Relaxed surfaces of CAl2Ni6 (Fm-3m)

Miller indices refer to the conventional cell with roughly a = 7.3 Å. A slab's termination, or an adsorbate's site, needn't be the most stable one. Unless it was free, the lattice is the bulk crystal's, which may come from another functional.

A (111) slab (4 Al, 2 C and 12 Ni atoms), relaxed in RPBE:
18
Lattice="5.2168 0 0 -2.6084 4.5179 0 0 0 20.41" pbc="T T F"
Al 0 0 6.944
Ni 2.608 0.076 7.05
Ni 1.37 2.221 7.05
Ni 3.847 2.221 7.05
C 0 3.012 8.019
Al 2.608 1.506 9.127
Ni 0 1.486 9.181
Ni -1.322 3.775 9.181
Ni 1.322 3.775 9.181
Ni 1.287 0.743 11.229
Ni 3.93 0.743 11.229
Ni 2.608 3.032 11.229
Al 0 3.012 11.283
C 2.608 1.506 12.391
Ni -1.238 2.297 13.36
Ni 1.238 2.297 13.36
Ni 0 4.442 13.36
Al 0 0 13.466

A (111) slab with H added as an adsorbate (4 Al, 2 C, 1 H and 12 Ni atoms), relaxed in RPBE with the first 9 atoms held:
19
Lattice="5.2168 0 0 -2.6084 4.5179 0 0 0 20.41" pbc="T T F"
Al 0 0 5.694
Ni 2.608 0.076 5.8
Ni 1.37 2.221 5.8
Ni 3.847 2.221 5.8
C 0 3.012 6.769
Ni 0 1.486 7.931
Al 2.608 1.506 7.877
Ni -1.322 3.775 7.931
Ni 1.322 3.775 7.931
Ni 1.29 0.746 9.991
Ni 3.927 0.745 9.991
Al -0.001 3.013 9.996
Ni 2.608 3.028 9.991
C 2.609 1.506 11.158
Al 0 0 12.122
Ni -1.235 2.298 12.121
Ni 1.236 2.299 12.118
Ni 0 4.438 12.121
H 0.001 3.011 13.103
